Relaxed surfaces of CeRhIn (P-62m)

Miller indices refer to the conventional cell with roughly a = 7.6 Å, c = 4.0 Å. A slab's termination, or an adsorbate's site, needn't be the most stable one. Unless it was free, the lattice is the bulk crystal's, which may come from another functional.

A (11-21) slab (12 Ce, 12 In and 12 Rh atoms, net moment 5.9 μB), relaxed in r2SCAN with the first 18 atoms held:
36
Lattice="8.591 0 0 -1.4666 8.4649 0 0 0 25.2571" pbc="T T F"
Rh 6.181 0.54 10.551
Rh -0.524 6.183 10.551
Ce 6.544 3.555 10.79
Ce 2.386 7.055 10.79
In 3.659 1.82 11.235
In 1.168 3.916 11.235
Ce 0.5 0.594 11.454
Rh 3.772 4.482 11.932
In 5.545 6.588 11.945
Rh 8.067 2.78 13.312
Rh 1.362 8.424 13.312
Ce 5.738 0.831 13.551
Ce -0.161 5.796 13.551
In 5.545 4.061 13.996
In 3.054 6.157 13.996
Ce 2.386 2.835 14.215
In 0.307 0.364 14.706
Rh 5.658 6.722 14.693
Ce 4.636 1.305 8.148
Ce 0.495 4.791 8.148
In 7.963 1.608 8.377
Rh 6.282 3.804 8.367
Rh 2.676 6.84 8.367
In 0.225 8.121 8.377
Ce 5.717 6.793 8.767
In 3.65 4.337 9.075
Rh 1.88 2.234 9.22
Rh 4.791 2.284 16.058
Rh 1.432 5.11 16.058
Ce 7.762 3.074 16.314
Ce 1.704 8.173 16.314
Ce 4.329 5.144 16.833
In 6.545 0.028 16.893
In -1.09 6.454 16.893
Rh 0.66 0.784 17.257
In 2.337 2.777 17.518

A (11-21) slab (12 Ce, 12 In and 12 Rh atoms, net moment 1.1 μB), relaxed in r2SCAN with the first 18 atoms held:
36
Lattice="8.591 0 0 -1.4666 8.4649 0 0 0 25.2571" pbc="T T F"
Ce 4.636 1.305 6.898
Ce 0.495 4.791 6.898
In 7.963 1.608 7.127
Rh 6.282 3.804 7.117
Rh 2.676 6.84 7.117
In 0.225 8.121 7.127
Ce 5.717 6.793 7.517
In 3.65 4.337 7.825
Rh 1.88 2.234 7.97
Rh 6.181 0.54 9.301
Rh -0.524 6.183 9.301
Ce 6.544 3.555 9.54
Ce 2.386 7.055 9.54
In 3.659 1.82 9.985
In 1.168 3.916 9.985
Ce 0.5 0.594 10.204
Rh 3.772 4.482 10.682
In 5.545 6.588 10.695
Rh 8.018 2.733 11.964
Rh 1.324 8.367 11.964
Ce 5.654 0.767 12.327
Ce -0.21 5.701 12.327
In 5.532 3.943 12.718
In 2.941 6.124 12.718
Ce 2.338 2.778 12.954
In 0.208 0.247 13.272
Rh 5.538 6.58 13.47
Rh 4.76 2.185 14.782
Rh 1.34 5.063 14.782
Ce 7.742 2.993 15.049
Ce 1.628 8.139 15.049
Ce 4.277 5.081 15.531
In 7.436 6.409 15.619
In 5.045 8.421 15.619
Rh 0.637 0.757 15.815
In 2.299 2.731 16.246

A (11-21) slab with H added as an adsorbate (12 Ce, 1 H, 12 In and 12 Rh atoms, net moment 1 μB), relaxed in r2SCAN with the first 18 atoms held:
37
Lattice="8.591 0 0 -1.4666 8.4649 0 0 0 25.2571" pbc="T T F"
Ce 4.636 1.305 6.898
Ce 0.495 4.791 6.898
In 7.963 1.608 7.127
Rh 6.282 3.804 7.117
Rh 2.676 6.84 7.117
In 0.225 8.121 7.127
Ce 5.717 6.793 7.517
In 3.65 4.337 7.825
Rh 1.88 2.234 7.97
Rh 6.181 0.54 9.301
Rh -0.524 6.183 9.301
Ce 6.544 3.555 9.54
Ce 2.386 7.055 9.54
In 3.659 1.82 9.985
In 1.168 3.916 9.985
Ce 0.5 0.594 10.204
Rh 3.772 4.482 10.682
In 5.545 6.588 10.695
Rh 7.978 2.732 11.949
Rh 1.384 8.377 11.966
Ce 5.703 0.798 12.325
Ce -0.184 5.723 12.323
In 5.546 3.994 12.721
In 2.974 6.129 12.752
Ce 2.371 2.791 12.963
In 0.275 0.276 13.29
Rh 5.569 6.645 13.472
Rh 4.877 2.202 14.785
Rh 1.407 5.089 14.883
Ce 7.833 3.063 15.038
Ce 1.714 8.193 15.077
In 6.61 0.02 15.606
Ce 4.393 5.116 15.586
In -1.092 6.466 15.591
Rh 0.733 0.81 15.833
H 2.249 6.059 16.095
In 2.399 2.781 16.256

A (11-21) slab with H added as an adsorbate (12 Ce, 1 H, 12 In and 12 Rh atoms, net moment 0.7 μB), relaxed in r2SCAN with the first 18 atoms held:
37
Lattice="8.591 0 0 -1.4666 8.4649 0 0 0 25.2571" pbc="T T F"
Ce 4.636 1.305 6.898
Ce 0.495 4.791 6.898
In 7.963 1.608 7.127
Rh 6.282 3.804 7.117
Rh 2.676 6.84 7.117
In 0.225 8.121 7.127
Ce 5.717 6.793 7.517
In 3.65 4.337 7.825
Rh 1.88 2.234 7.97
Rh 6.181 0.54 9.301
Rh -0.524 6.183 9.301
Ce 6.544 3.555 9.54
Ce 2.386 7.055 9.54
In 3.659 1.82 9.985
In 1.168 3.916 9.985
Ce 0.5 0.594 10.204
Rh 3.772 4.482 10.682
In 5.545 6.588 10.695
Rh 7.999 2.786 12.011
Rh 1.381 8.371 11.953
Ce 5.712 0.824 12.324
Ce -0.166 5.726 12.341
In 3.005 6.156 12.712
In 5.534 4.044 12.768
Ce 2.375 2.816 12.933
In 0.31 0.292 13.296
Rh 5.561 6.719 13.51
Rh 4.743 2.147 14.734
Rh 1.374 5.073 14.752
Ce 1.736 8.133 15.043
Ce 7.727 2.964 15.083
Ce 4.182 5.166 15.604
In 7.45 6.451 15.585
In 6.427 0.019 15.662
Rh 0.47 0.825 15.864
In 2.301 2.685 16.201
H 3.537 7.283 16.436

A (11-21) slab with H added as an adsorbate (12 Ce, 1 H, 12 In and 12 Rh atoms, net moment 3.8 μB), relaxed in r2SCAN with the first 18 atoms held:
37
Lattice="8.591 0 0 -1.4666 8.4649 0 0 0 25.2571" pbc="T T F"
Ce 4.636 1.305 6.898
Ce 0.495 4.791 6.898
In 7.963 1.608 7.127
Rh 6.282 3.804 7.117
Rh 2.676 6.84 7.117
In 0.225 8.121 7.127
Ce 5.717 6.793 7.517
In 3.65 4.337 7.825
Rh 1.88 2.234 7.97
Rh 6.181 0.54 9.301
Rh -0.524 6.183 9.301
Ce 6.544 3.555 9.54
Ce 2.386 7.055 9.54
In 3.659 1.82 9.985
In 1.168 3.916 9.985
Ce 0.5 0.594 10.204
Rh 3.772 4.482 10.682
In 5.545 6.588 10.695
Rh 8.022 2.74 11.961
Rh 1.331 8.372 11.961
Ce 5.66 0.765 12.316
Ce -0.212 5.708 12.316
In 5.536 3.929 12.725
In 2.926 6.126 12.725
Ce 2.343 2.784 12.946
In 0.213 0.254 13.292
Rh 5.533 6.574 13.43
Rh 4.746 2.174 14.803
Rh 1.332 5.047 14.803
Ce 7.764 2.984 15.066
Ce 1.615 8.16 15.066
Ce 4.266 5.069 15.522
In 7.434 6.423 15.56
In 5.06 8.421 15.56
Rh 0.637 0.757 15.938
In 2.32 2.756 16.255
H 1.052 1.249 17.444
